Relaxed surfaces of CoSiTe (P21/c)

Miller indices refer to the conventional cell with roughly a = 6.1 Å, b = 6.0 Å, c = 6.1 Å, beta = 114.9°. A slab's termination, or an adsorbate's site, needn't be the most stable one. Unless it was free, the lattice is the bulk crystal's, which may come from another functional.

A (100) slab (8 Co, 8 Si and 8 Te atoms), relaxed in r2SCAN+rVV10:
24
Lattice="6.0292 0 0 0 6.1174 0 0 0 23.4866" pbc="T T F"
Te 3.67 1.764 7.003
Te 5.374 4.823 7.003
Co 0.029 0.935 7.897
Co 2.986 3.994 7.897
Si 0.912 3.058 8.227
Si 2.103 6.116 8.227
Si 5.08 0.279 9.742
Si 3.963 3.338 9.742
Co 5.97 2.359 10.168
Co 3.074 5.417 10.168
Te 2.274 1.607 10.874
Te 0.74 4.665 10.874
Te 5.289 2.091 12.613
Te 3.755 5.15 12.613
Co 2.955 1.339 13.318
Co 0.059 4.398 13.318
Si 0.949 0.36 13.744
Si 2.066 3.419 13.744
Si 3.926 0.64 15.26
Si 5.117 3.699 15.26
Co 3.043 2.763 15.59
Co 6 5.821 15.59
Te 0.655 1.934 16.483
Te 2.36 4.993 16.483

A (100) slab with CO added as an adsorbate (1 C, 8 Co, 1 O, 8 Si and 8 Te atoms), relaxed in r2SCAN+rVV10 with the first 12 atoms held:
26
Lattice="6.0292 0 0 0 6.1174 0 0 0 23.4866" pbc="T T F"
Te 3.67 1.764 5.753
Te 5.374 4.823 5.753
Co 0.029 0.935 6.647
Co 2.986 3.994 6.647
Si 0.912 3.058 6.977
Si 2.103 6.116 6.977
Si 5.08 0.279 8.492
Si 3.963 3.338 8.492
Co 5.97 2.359 8.918
Co 3.074 5.417 8.918
Te 2.274 1.607 9.624
Te 0.74 4.665 9.624
Te 5.298 2.072 11.364
Te 3.756 5.135 11.359
Co 2.96 1.321 12.058
Co 0.053 4.389 12.068
Si 0.952 0.347 12.511
Si 2.058 3.406 12.475
Si 3.895 0.619 14.013
Si 5.136 3.623 14.001
Co 3.041 2.73 14.313
Co 5.96 5.724 14.452
Te 2.344 4.959 15.143
Te 0.755 1.938 15.181
C 5.484 5.353 16.089
O 5.236 5.145 17.192

A (100) slab (8 Co, 8 Si and 8 Te atoms), relaxed in HSE06+D4 with the first 12 atoms held:
24
Lattice="6.0292 0 0 0 6.1174 0 0 0 23.4866" pbc="T T F"
Te 3.67 1.764 5.753
Te 5.374 4.823 5.753
Co 0.029 0.935 6.647
Co 2.986 3.994 6.647
Si 0.912 3.058 6.977
Si 2.103 6.116 6.977
Si 5.08 0.279 8.492
Si 3.963 3.338 8.492
Co 5.97 2.359 8.918
Co 3.074 5.417 8.918
Te 2.274 1.607 9.624
Te 0.74 4.665 9.624
Te 5.296 2.011 11.322
Te 3.748 5.07 11.322
Co 2.961 1.258 11.989
Co 0.053 4.316 11.989
Si 0.947 0.285 12.427
Si 2.068 3.344 12.427
Si 3.919 0.533 13.886
Si 5.125 3.591 13.886
Co 3.043 2.68 14.269
Co 6.001 5.739 14.269
Te 0.655 1.865 15.082
Te 2.359 4.924 15.082

A (100) slab with CO added as an adsorbate (1 C, 8 Co, 1 O, 8 Si and 8 Te atoms), relaxed in HSE06+D4 with the first 12 atoms held:
26
Lattice="6.0292 0 0 0 6.1174 0 0 0 23.4866" pbc="T T F"
Te 3.67 1.764 5.753
Te 5.374 4.823 5.753
Co 0.029 0.935 6.647
Co 2.986 3.994 6.647
Si 0.912 3.058 6.977
Si 2.103 6.116 6.977
Si 5.08 0.279 8.492
Si 3.963 3.338 8.492
Co 5.97 2.359 8.918
Co 3.074 5.417 8.918
Te 2.274 1.607 9.624
Te 0.74 4.665 9.624
Te 5.298 1.987 11.312
Te 3.747 5.045 11.313
Co 2.964 1.233 11.983
Co 0.045 4.295 11.992
Si 0.942 0.263 12.425
Si 2.058 3.312 12.403
Si 3.9 0.474 13.887
Si 5.131 3.501 13.889
Co 3.043 2.589 14.229
Co 5.959 5.589 14.344
Te 0.749 1.799 15.002
Te 2.324 4.83 14.982
C 5.462 5.24 15.977
O 5.203 5.059 17.072
